Relaxed structures from a DFT study of interstitial H near the interface of amorphous Al2O3 on amorphous InGa3Zn2O8

They can include metastable forms and reference structures, such as a clean host or a free molecule. Learned potentials proposed many of the starting structures, and made any amorphous part.

A periodic cell (Al52Ga30HIn10O158Zn20, charge -1), relaxed in r2SCAN:
271
Lattice="11 0 0 0 11 0 0 0 25.3497" pbc="T T T"
Ga 8.35 3.902 0.215
O 7.864 9.372 0.197
O 0.278 9.892 0.267
In 2.487 3.892 0.449
Zn 7.59 0.334 0.717
Zn 3.59 0.666 0.691
O 5.575 7.176 0.672
Ga 9.578 9.082 0.92
Ga 5.521 5.221 0.953
Ga 3.431 7.338 0.998
O 3.666 5.461 1.146
O 8.945 5.467 1.106
O 5.765 3.186 1.193
O 1.509 7.72 1.184
In 10.983 6.179 1.254
O 8.967 2.814 1.581
O 2.976 2.273 1.673
Zn 10.911 2.836 1.714
O 3.287 10.073 1.708
O 0.347 0.956 1.77
Zn 1.427 9.712 1.905
O 8.986 10.552 2.102
O 6.268 0.343 2.155
O 0.798 4.438 2.291
O 9.86 7.791 2.316
Ga 6.03 2.085 2.605
Zn 8.288 6.4 2.719
O 6.008 5.507 2.774
O 3.936 7.804 2.77
O 7.243 8.007 3.019
Ga 10.267 0.352 3.191
Zn 8.714 3.653 3.269
Ga 5.627 7.28 3.333
Ga 3.848 9.841 3.435
Ga 2.818 1.992 3.46
In 7.291 10.014 3.456
O 0.381 9.813 3.608
O 4.643 2.525 3.849
O 0.954 6.708 3.812
O 7.281 2.451 3.91
Zn 4.782 4.564 3.893
Ga 1.272 4.804 4.048
Ga 10.707 8.05 3.955
O 2.852 0.315 4.115
O 10.007 1.907 4.235
O 8.742 5.256 4.245
Zn 2.792 7.125 4.306
O 5.425 9.749 4.369
O 1.748 2.946 4.562
O 3.11 5.212 4.639
O 8.731 10.695 4.855
O 2.978 8.886 5.037
Zn 1.614 10.299 5.148
Ga 8.322 1.534 5.189
O 5.213 7.206 5.16
Ga 5.497 2.439 5.548
O 5.917 4.253 5.589
O 10.069 7.994 5.648
Zn 10.714 2.933 5.841
O 0.533 4.73 5.795
Ga 4.662 8.844 5.961
O 6.666 1.114 6.056
In 7.847 5.014 6.151
Zn 4.856 5.836 6.408
O 8.749 2.91 6.454
In 2.459 3.882 6.506
Zn 10.791 6.338 6.619
O 4.044 2.418 6.705
In 9.164 9.583 6.67
O 0.611 10.274 6.749
O 4.583 10.441 6.984
O 7.128 9.148 7.175
O 0.968 2.5 7.412
Ga 6.372 10.813 7.38
O 9.206 5.759 7.464
O 6.378 5.967 7.646
O 1.315 7.061 7.598
Zn 1.553 0.654 7.697
O 3.667 5.089 7.728
O 4.278 8.034 7.755
Ga 0.862 8.768 7.894
O 8.844 0.305 7.979
Ga 4.454 1.907 8.416
In 8.051 2.275 8.437
O 10.103 8.978 8.605
O 6.149 1.186 8.673
Zn 2.972 6.725 8.656
Ga 3.912 9.768 8.655
In 6.256 7.81 8.751
O 3.158 0.715 8.867
Ga 5.514 4.813 8.959
O 2.113 9.426 9.025
Ga 0.392 2.743 9.19
Zn 8.83 5.202 9.238
O 7.186 4.02 9.258
O 9.683 3.269 9.499
O 4.531 3.279 9.642
O 5.538 9.691 9.614
O 0.294 0.875 9.668
Ga 9.643 10.891 9.655
O 1.643 3.944 9.858
O 4.915 6.291 9.929
O 7.844 7.307 10.022
Ga 9.559 7.961 10.096
Zn 1.947 0.03 10.338
O 10.203 6.273 10.335
Zn 6.331 0.244 10.541
O 8.253 0.969 10.511
Ga 3.14 3.329 10.818
O 2.381 6.933 10.757
In 0.872 5.446 11.132
O 9.904 9.562 11.069
O 3.079 9.887 11.387
In 9.042 2.629 11.54
O 2.496 1.763 11.558
Zn 7.636 6.236 11.68
Ga 4.263 6.411 11.676
O 5.364 1.073 12.048
O 10.954 3.339 12.043
Ga 2.301 8.39 11.976
O 3.51 4.663 12.062
O 8.252 4.496 12.204
O 5.939 6.914 12.377
Zn 3.687 0.278 12.556
O 10.375 0.807 12.845
Ga 1.062 1.648 12.765
Ga 10.427 9.886 12.82
O 8.326 7.803 12.927
O 3.489 7.492 13.085
O 0.727 8.46 13.057
O 0.554 5.657 13.23
Ga 6.227 1.857 13.42
O 1.921 0.104 13.526
Ga 6.559 8.242 13.515
O 8.1 2.089 13.63
H 8.967 7.671 13.634
O 6.038 3.669 13.716
Al 0.02 4.056 13.687
Zn 4.162 4.17 13.771
O 6.468 10.029 13.805
Al 7.849 4.101 13.875
O 1.25 2.864 14.113
Al 0.693 7.078 14.234
O 9.657 10.02 14.497
O 9.548 4.042 14.648
Ga 9.39 0.943 14.677
O 7.5 5.605 14.841
Al 3.711 7.491 14.896
O 5.509 1.371 15.127
O 4.196 5.696 15.07
O 5.763 7.603 15.139
O 3.366 9.307 15.139
O 10.262 7.271 15.231
Al 2.019 10.483 15.154
O 2.041 6.755 15.277
Al 6.428 10.835 15.339
O 3.293 3.42 15.512
Al 5.873 5.785 15.664
Al 8.747 6.476 15.828
O 10.534 1.888 15.923
Al 1.467 2.505 15.866
Al 2.545 5.107 15.9
O 8.018 0.36 15.95
Al 9.959 8.984 15.96
O 0.693 9.635 16.043
O 2.307 0.953 16.066
O 8.291 8.21 16.149
Al 4.793 2.694 16.186
O 0.852 4.263 16.165
Al 9.877 3.568 16.43
O 5.831 4.12 16.52
O 5.741 9.796 16.558
Al 6.613 8.22 16.77
Al 4.076 9.36 16.78
O 8.14 2.857 16.968
O 9.032 5.163 16.987
O 4.053 7.638 17.013
O 6.742 6.371 17.202
Al 7.355 4.39 17.402
Al 8.008 1.202 17.516
O 2.693 5.298 17.642
O 4.367 1.934 17.68
O 2.92 10.198 17.681
O 1.608 2.518 17.829
Al 1.176 9.615 17.788
Al 2.74 1.02 17.947
O 10.249 9.105 18.113
Al 2.916 6.967 18.176
O 1.458 7.949 18.244
O 10.367 3.448 18.251
Al 1.236 4.337 18.253
O 6.587 0.602 18.361
O 9.422 0.811 18.5
O 6.908 8.53 18.498
O 0.938 0.191 18.612
Al 10.988 1.795 18.582
O 0.179 5.735 18.576
Al 9.538 5.049 18.984
Al 7.316 6.83 18.969
Al 10.819 7.427 18.979
O 7.577 4.767 19.115
O 9.059 6.862 19.115
Al 5.194 1.539 19.235
Al 6.439 10.044 19.436
Al 9.535 10.245 19.359
O 4.77 9.342 19.638
O 3.457 0.925 19.693
O 3.523 6.806 19.8
O 1.926 4.252 20.047
O 6.036 2.888 20.138
O 6.015 6.424 20.102
O 8.043 10.096 20.239
O 0.53 1.88 20.29
Al 1.055 0.136 20.503
Al 6.2 4.679 20.539
O 5.769 0.44 20.644
Al 4.968 7.824 20.643
O 2.163 9.724 20.593
O 9.863 4.693 20.697
O 0.262 7.476 20.694
Al 3.84 10.448 20.696
Al 2.998 5.475 20.811
O 10.511 10.306 20.793
Al 1.38 3.04 21.237
O 4.425 4.573 21.369
Al 6.641 1.79 21.498
Al 1.803 8.139 21.548
Al 0.128 5.807 21.569
O 6.335 8.606 21.557
O 1.889 6.245 21.942
O 3.669 8.228 21.89
Al 7.692 9.577 21.903
O 8.32 2.339 21.96
O 7.251 4.871 22.032
Al 8.93 4.199 22.147
O 2.75 2.439 22.248
O 1.087 0.378 22.295
O 0.509 3.99 22.406
O 3.981 10.926 22.494
Al 10.699 10.166 22.616
Al 4.188 3.387 22.668
O 9.17 9.047 22.731
O 7.176 0.113 22.843
O 5.684 2.458 22.843
O 9.847 6.02 22.786
O 0.889 8.812 23.042
Al 2.553 0.824 23.06
Al 6.633 5.766 23.442
O 5.061 6.384 23.36
Al 8.528 1.383 23.469
Al 4.279 7.905 23.487
Al 5.446 10.808 23.531
Al 9.31 7.463 23.564
O 10.012 0.475 23.881
O 9.31 3.725 23.923
O 7.632 7.112 24.033
Al 0.076 3.959 24.079
O 5.46 9.139 24.123
O 4.078 3.492 24.424
O 2.952 8.013 24.631
O 2.145 0.557 24.712
Al 5.736 2.597 24.769
O 6.677 4.578 24.814
Al 1.124 8.383 24.789
O 5.145 0.87 24.895
O 7.559 1.918 24.86
O 0.955 5.169 24.989
O 10.334 7.699 24.991
O 0.542 2.589 25.091
Al 6.645 8.202 25.07
Al 0.438 0.747 25.25

A periodic cell (Al52Ga30HIn10O158Zn20, charge -1), relaxed in r2SCAN:
271
Lattice="11 0 0 0 11 0 0 0 25.3497" pbc="T T T"
Ga 8.358 3.878 0.225
O 7.873 9.35 0.238
O 0.285 9.884 0.295
In 2.502 3.878 0.444
Zn 7.607 0.314 0.722
Zn 3.599 0.661 0.698
O 5.607 7.173 0.749
Ga 9.589 9.06 0.948
Ga 5.533 5.211 0.957
Ga 3.425 7.319 1.015
O 8.947 5.439 1.139
O 5.777 3.165 1.205
O 3.676 5.447 1.16
O 1.507 7.706 1.211
In 10.98 6.162 1.269
O 8.983 2.783 1.589
O 2.978 2.271 1.69
Zn 10.929 2.834 1.724
O 3.291 10.089 1.744
O 0.362 0.952 1.788
Zn 1.439 9.699 1.923
O 9.001 10.529 2.141
O 6.289 0.309 2.162
O 0.783 4.438 2.341
O 9.874 7.768 2.351
Ga 6.047 2.051 2.604
Zn 8.295 6.375 2.748
O 6.006 5.479 2.79
O 3.923 7.801 2.783
O 7.26 7.976 3.086
Ga 10.294 0.336 3.204
Zn 8.712 3.615 3.27
Ga 5.621 7.263 3.308
Ga 2.819 1.968 3.472
Ga 3.845 9.835 3.468
In 7.304 9.99 3.484
O 0.399 9.8 3.636
O 7.299 2.391 3.918
O 4.657 2.476 3.852
Zn 4.783 4.513 3.882
O 0.975 6.693 3.885
Ga 10.729 8.038 3.984
Ga 1.292 4.786 4.091
O 2.84 0.303 4.153
O 10.03 1.858 4.278
O 8.737 5.202 4.253
Zn 2.821 7.112 4.349
O 5.431 9.755 4.386
O 1.769 2.927 4.586
O 3.137 5.185 4.657
O 8.737 10.646 4.904
O 5.178 7.207 5.143
O 2.988 8.887 5.064
Ga 8.334 1.482 5.211
Zn 1.618 10.287 5.203
Ga 5.513 2.379 5.547
O 5.922 4.195 5.579
O 10.08 7.976 5.669
O 0.571 4.688 5.848
Zn 10.717 2.906 5.897
Ga 4.675 8.842 5.983
O 6.678 1.068 6.076
In 7.824 4.965 6.151
Zn 4.827 5.804 6.349
O 8.767 2.847 6.47
In 2.456 3.814 6.557
O 4.065 2.396 6.709
Zn 10.839 6.327 6.655
In 9.205 9.543 6.722
O 0.597 10.235 6.784
O 4.616 10.425 7.012
O 7.158 9.106 7.164
O 9.227 5.706 7.373
Ga 6.41 10.771 7.44
O 0.98 2.423 7.452
O 1.401 7.089 7.527
O 6.354 5.969 7.56
O 3.681 5.07 7.707
O 4.295 8.037 7.798
Zn 1.489 0.555 7.875
O 8.803 0.242 8.01
Ga 0.876 8.74 7.967
Ga 4.475 1.895 8.419
In 8.092 2.244 8.469
O 6.171 1.201 8.663
Zn 3 6.703 8.669
In 6.291 7.772 8.725
O 10.146 8.959 8.673
Ga 3.942 9.767 8.699
O 3.204 0.703 8.898
Ga 5.528 4.795 8.891
O 7.209 4.021 9.082
O 2.12 9.483 9.054
Zn 8.898 5.199 9.173
Ga 0.439 2.719 9.259
O 9.718 3.246 9.464
O 4.559 3.28 9.623
O 5.647 9.724 9.559
O 0.295 0.81 9.683
O 1.726 3.967 9.725
Ga 9.598 10.867 9.704
O 4.991 6.254 9.908
O 7.899 7.083 9.866
O 10.454 6.284 9.962
Ga 9.56 7.866 10.175
Zn 2.106 0.078 10.492
Zn 6.326 0.336 10.536
O 8.253 1.068 10.478
O 2.479 6.924 10.735
Ga 3.146 3.322 10.789
O 9.389 9.557 11.029
In 0.926 5.452 11.077
O 2.367 1.811 11.448
O 3.262 9.822 11.388
In 9.187 2.609 11.584
Zn 7.585 6.15 11.605
Ga 4.309 6.399 11.65
O 0.013 3.631 11.858
O 5.322 1.173 11.97
O 3.515 4.657 12.026
Ga 2.358 8.386 12.025
O 8.215 4.425 12.106
O 6.008 6.955 12.315
O 9.221 7.308 12.254
H 9.943 6.784 12.631
Ga 1.184 1.54 12.849
Ga 8.709 9.146 12.761
Zn 4.068 10.825 12.843
O 10.357 1.249 12.852
O 3.63 7.488 13.076
O 0.922 8.425 13.101
O 0.545 5.712 13.191
Ga 6.138 1.987 13.354
Ga 6.431 8.43 13.41
O 2.136 0.111 13.521
O 7.997 2.127 13.584
Al 0.049 4.074 13.576
O 6.001 3.792 13.651
Al 7.852 4.115 13.808
Zn 4.106 4.216 13.774
O 5.744 10.183 13.799
O 1.293 2.918 14.055
Al 0.768 7.106 14.209
O 9.564 10.055 14.186
Ga 9.394 0.997 14.503
O 9.569 4.031 14.545
O 7.536 5.652 14.748
Al 3.731 7.479 14.893
O 5.443 1.526 15.097
O 4.232 5.708 15.078
O 10.282 7.283 15.142
O 5.772 7.669 15.081
Al 1.947 10.454 15.128
O 3.274 9.257 15.17
O 2.072 6.723 15.281
Al 6.246 10.958 15.322
O 3.268 3.453 15.517
Al 5.925 5.832 15.599
Al 9.925 9.017 15.574
O 7.933 0.363 15.806
Al 1.435 2.508 15.834
Al 8.765 6.521 15.763
O 10.519 1.89 15.855
Al 2.534 5.108 15.92
O 0.539 9.706 16.027
O 2.243 0.938 16.052
O 8.322 8.29 16.055
Al 4.771 2.784 16.209
O 0.831 4.261 16.169
Al 9.9 3.584 16.362
O 5.859 4.176 16.502
O 5.679 9.847 16.544
Al 6.635 8.294 16.694
Al 4.023 9.346 16.787
O 8.158 2.852 16.895
O 9.05 5.177 16.907
O 4.086 7.629 17.028
O 6.811 6.443 17.119
Al 8.026 1.182 17.407
Al 7.402 4.388 17.35
O 4.343 1.961 17.669
O 2.691 5.288 17.658
O 2.858 10.185 17.678
O 1.587 2.523 17.825
Al 1.07 9.61 17.8
Al 2.699 1.012 17.935
O 10.341 3.453 18.232
Al 2.921 6.967 18.171
O 1.461 7.934 18.193
O 6.596 0.638 18.309
Al 1.225 4.333 18.256
O 6.93 8.588 18.43
O 10.322 9.113 18.357
O 9.4 0.797 18.469
O 0.932 0.216 18.634
Al 10.966 1.805 18.585
O 0.182 5.732 18.612
Al 7.325 6.877 18.893
Al 9.538 5.051 18.984
Al 10.822 7.444 19
O 7.584 4.767 19.064
O 9.057 6.853 19.101
Al 5.191 1.568 19.209
Al 6.45 10.098 19.372
Al 9.517 10.268 19.42
O 3.468 0.923 19.677
O 4.811 9.357 19.675
O 3.521 6.823 19.806
O 6.033 6.455 20.043
O 6.022 2.929 20.122
O 1.936 4.251 20.059
O 0.516 1.9 20.301
O 8.004 10.066 20.262
Al 1.034 0.152 20.521
Al 6.222 4.717 20.5
O 5.801 0.484 20.617
O 2.151 9.733 20.616
O 9.855 4.692 20.707
O 0.27 7.474 20.719
Al 4.981 7.828 20.655
Al 3.83 10.458 20.687
Al 2.999 5.486 20.811
O 10.464 10.394 20.869
Al 1.387 3.044 21.245
O 4.443 4.616 21.383
Al 6.633 1.84 21.471
Al 0.132 5.806 21.57
Al 1.803 8.137 21.564
O 6.323 8.529 21.667
O 3.668 8.212 21.908
Al 7.674 9.539 21.922
O 8.312 2.336 21.977
O 7.251 4.888 22.024
O 1.894 6.237 21.961
Al 8.931 4.204 22.159
O 1.102 0.393 22.321
O 2.769 2.45 22.254
O 0.512 3.986 22.419
O 4 10.927 22.49
Al 10.699 10.177 22.648
Al 4.202 3.412 22.666
O 5.694 2.473 22.844
O 9.858 6.018 22.801
O 9.168 9.037 22.755
O 7.177 0.072 22.877
Al 2.576 0.832 23.068
O 0.891 8.817 23.067
Al 8.506 1.339 23.464
Al 6.638 5.762 23.451
O 5.059 6.37 23.46
Al 4.285 7.901 23.502
Al 5.453 10.789 23.543
Al 9.315 7.456 23.58
O 10.01 0.469 23.913
O 9.314 3.741 23.94
Al 0.079 3.958 24.088
O 7.642 7.094 24.069
O 5.447 9.134 24.181
O 4.089 3.489 24.431
O 2.157 0.558 24.724
O 2.955 8.005 24.657
Al 5.746 2.591 24.767
O 6.685 4.562 24.826
Al 1.127 8.375 24.807
O 5.146 0.869 24.897
O 7.568 1.903 24.869
O 0.962 5.156 25.017
O 10.336 7.687 25.018
O 0.55 2.588 25.107
Al 6.648 8.186 25.095
Al 0.446 0.743 25.26

A periodic cell (Al52Ga30HIn10O158Zn20, net moment 1 μB), relaxed in r2SCAN:
271
Lattice="11 0 0 0 11 0 0 0 25.3497" pbc="T T T"
Ga 8.365 3.859 0.219
O 7.888 9.348 0.235
O 0.293 9.888 0.285
In 2.512 3.89 0.424
Zn 7.614 0.303 0.696
Zn 3.615 0.677 0.68
O 5.662 7.177 0.793
Ga 5.554 5.203 0.927
Ga 9.604 9.06 0.94
Ga 3.411 7.318 0.998
O 8.96 5.421 1.138
O 3.699 5.455 1.146
O 5.801 3.155 1.195
In 10.984 6.16 1.237
O 1.51 7.708 1.2
O 8.987 2.773 1.596
O 3.003 2.289 1.668
Zn 10.934 2.843 1.706
O 3.308 10.105 1.72
O 0.388 0.964 1.775
Zn 1.461 9.716 1.897
O 6.306 0.298 2.143
O 9.022 10.531 2.133
O 0.8 4.444 2.313
O 9.897 7.762 2.343
Ga 6.071 2.037 2.586
O 3.943 7.824 2.742
O 6.054 5.457 2.758
Zn 8.331 6.373 2.751
O 7.3 7.975 3.096
Ga 10.319 0.344 3.178
Ga 5.652 7.254 3.188
Zn 8.7 3.627 3.259
Ga 2.845 1.973 3.439
Ga 3.88 9.85 3.433
In 7.332 9.989 3.461
O 0.42 9.808 3.612
O 4.684 2.475 3.838
Zn 4.825 4.502 3.838
O 7.312 2.368 3.922
O 1.033 6.706 3.871
Ga 1.319 4.805 4.049
Ga 10.778 8.039 3.955
O 2.877 0.316 4.129
O 10.057 1.847 4.275
O 8.782 5.2 4.264
Zn 2.89 7.109 4.316
O 5.456 9.814 4.378
O 1.782 2.922 4.553
O 3.174 5.164 4.612
O 8.742 10.648 4.905
O 5.189 7.225 5.048
O 3.011 8.894 5.031
Zn 1.647 10.296 5.15
Ga 8.377 1.49 5.212
Ga 5.559 2.387 5.522
O 5.984 4.197 5.553
O 10.156 7.981 5.654
Zn 10.749 2.931 5.844
O 0.609 4.7 5.808
Ga 4.705 8.861 5.92
O 6.741 1.124 6.137
In 7.891 4.967 6.167
Zn 4.923 5.814 6.249
O 8.814 2.87 6.469
In 2.523 3.79 6.455
Zn 10.862 6.316 6.607
O 4.111 2.354 6.691
In 9.232 9.546 6.686
O 0.671 10.248 6.76
O 4.644 10.436 6.998
O 7.196 9.127 7.178
O 1.013 2.476 7.426
O 9.274 5.731 7.429
Ga 6.43 10.78 7.412
O 6.399 5.986 7.528
O 3.78 5.01 7.593
O 1.424 7.016 7.572
O 4.333 8.04 7.69
Zn 1.537 0.623 7.763
Ga 0.945 8.718 7.88
O 8.878 0.268 7.997
Ga 4.496 1.84 8.409
In 8.074 2.248 8.449
Zn 3.106 6.66 8.49
O 10.196 8.878 8.53
O 6.18 1.129 8.72
In 6.29 7.773 8.681
Ga 3.957 9.746 8.659
Ga 5.491 4.771 8.796
O 3.18 0.678 8.871
O 2.165 9.388 9.034
O 7.179 4.022 9.054
Ga 0.431 2.788 9.199
Zn 8.871 5.209 9.21
O 9.711 3.288 9.467
O 4.537 3.253 9.59
O 5.598 9.633 9.6
O 0.319 0.877 9.662
Ga 9.623 10.967 9.695
O 1.698 4.018 9.771
O 4.822 6.237 9.759
O 7.882 7.144 9.883
Ga 9.551 7.943 10.007
O 10.296 6.311 10.281
Zn 1.972 10.978 10.363
O 8.276 1.114 10.469
Zn 6.404 0.18 10.59
Ga 3.133 3.322 10.757
O 9.521 9.577 10.942
O 2.489 6.972 11.009
In 0.923 5.489 11.17
O 3.187 9.896 11.388
O 2.454 1.775 11.491
Ga 4.24 6.338 11.537
In 9.176 2.675 11.584
Zn 7.68 6.235 11.641
O 0.04 3.607 11.925
O 5.385 1.061 12.039
O 3.531 4.626 12.021
O 8.212 4.481 12.143
O 5.934 6.849 12.173
Ga 2.439 8.475 12.2
Zn 3.684 0.359 12.541
Ga 8.513 9.682 12.619
O 8.473 7.772 12.739
O 10.277 1.234 12.808
Ga 1.072 1.608 12.779
O 3.87 7.721 13.238
O 0.68 5.674 13.267
O 1.03 8.476 13.296
Ga 6.167 1.957 13.39
H 9.157 7.487 13.365
Ga 5.782 8.186 13.41
O 1.99 0.159 13.508
O 8.004 2.163 13.624
O 5.968 3.748 13.687
Al 0.075 4.089 13.656
O 6.546 9.851 13.729
Al 7.84 4.11 13.835
Zn 4.069 4.172 13.785
O 1.293 2.883 14.065
O 9.492 10.11 14.159
Al 0.747 7.082 14.264
Ga 9.408 1.039 14.54
O 9.564 4.051 14.569
O 7.481 5.611 14.785
O 10.18 7.27 15.036
O 5.485 1.34 15.061
O 4.164 5.666 15.107
Al 3.659 7.474 15.1
Al 1.888 10.424 15.097
O 5.711 7.561 15.168
O 3.269 9.299 15.218
Al 6.439 10.819 15.267
O 2.028 6.713 15.369
O 3.284 3.375 15.516
Al 9.854 9.023 15.512
Al 5.868 5.737 15.648
Al 1.429 2.464 15.841
Al 8.712 6.495 15.783
O 8.023 0.358 15.864
O 10.524 1.899 15.859
Al 2.518 5.049 15.936
O 0.473 9.682 16.016
O 2.206 0.884 16.062
O 0.829 4.239 16.133
O 8.295 8.263 16.074
Al 4.788 2.658 16.178
Al 9.9 3.587 16.385
O 5.843 4.085 16.512
O 5.7 9.796 16.471
Al 6.618 8.238 16.713
Al 4.027 9.402 16.828
O 8.164 2.842 16.917
O 9.041 5.171 16.927
O 4.023 7.655 17.032
O 6.778 6.38 17.149
Al 7.387 4.363 17.375
Al 8.027 1.179 17.455
O 4.339 1.873 17.649
O 2.682 5.266 17.668
O 2.835 10.169 17.734
O 1.587 2.515 17.823
Al 1.029 9.604 17.799
Al 2.675 0.986 17.95
O 10.352 3.453 18.24
Al 2.872 6.956 18.18
O 1.424 7.926 18.188
O 6.59 0.599 18.313
Al 1.229 4.319 18.299
O 6.893 8.548 18.441
O 10.303 9.111 18.388
O 9.395 0.814 18.516
O 0.911 0.212 18.639
Al 10.963 1.803 18.608
O 0.182 5.724 18.625
Al 7.313 6.846 18.923
Al 9.536 5.043 18.997
Al 10.803 7.44 19.017
O 7.58 4.746 19.086
O 9.045 6.839 19.112
Al 5.177 1.537 19.213
Al 6.445 10.07 19.392
Al 9.517 10.274 19.443
O 3.449 0.922 19.698
O 4.792 9.348 19.658
O 3.507 6.815 19.799
O 6.008 2.904 20.117
O 1.948 4.239 20.069
O 6.015 6.431 20.058
O 0.526 1.898 20.312
O 8.003 10.048 20.263
Al 1.036 0.146 20.531
Al 6.209 4.693 20.512
O 5.791 0.459 20.619
Al 4.969 7.819 20.642
O 2.143 9.721 20.623
O 9.857 4.681 20.714
O 0.261 7.462 20.731
Al 3.82 10.445 20.691
Al 3.003 5.482 20.821
O 10.461 10.402 20.887
Al 1.404 3.031 21.258
O 4.447 4.613 21.394
Al 6.633 1.815 21.468
Al 0.136 5.792 21.58
Al 1.798 8.128 21.567
O 6.316 8.532 21.645
O 3.671 8.197 21.902
Al 7.676 9.528 21.925
O 8.312 2.328 21.962
O 7.25 4.877 22.024
O 1.897 6.233 21.965
Al 8.924 4.185 22.154
O 1.108 0.391 22.328
O 2.783 2.441 22.264
O 0.529 3.985 22.416
O 4.003 10.908 22.494
Al 4.212 3.402 22.67
Al 10.701 10.176 22.657
O 5.703 2.462 22.839
O 9.867 6 22.816
O 9.171 9.032 22.758
O 7.183 0.071 22.868
Al 2.586 0.822 23.069
O 0.893 8.814 23.066
Al 6.647 5.76 23.446
Al 8.519 1.344 23.455
O 5.069 6.373 23.501
Al 4.296 7.904 23.495
Al 5.461 10.781 23.537
Al 9.325 7.45 23.574
O 10.016 0.471 23.914
O 9.32 3.717 23.931
Al 0.082 3.963 24.078
O 7.652 7.092 24.059
O 5.464 9.126 24.177
O 4.109 3.491 24.432
O 2.964 8.014 24.648
O 2.165 0.561 24.724
Al 5.761 2.583 24.759
O 6.702 4.556 24.816
Al 1.134 8.379 24.799
O 5.165 0.863 24.89
O 7.581 1.902 24.862
O 0.976 5.164 24.995
O 10.343 7.687 25.013
O 0.558 2.596 25.1
Al 6.666 8.181 25.092
Al 0.455 0.75 25.247
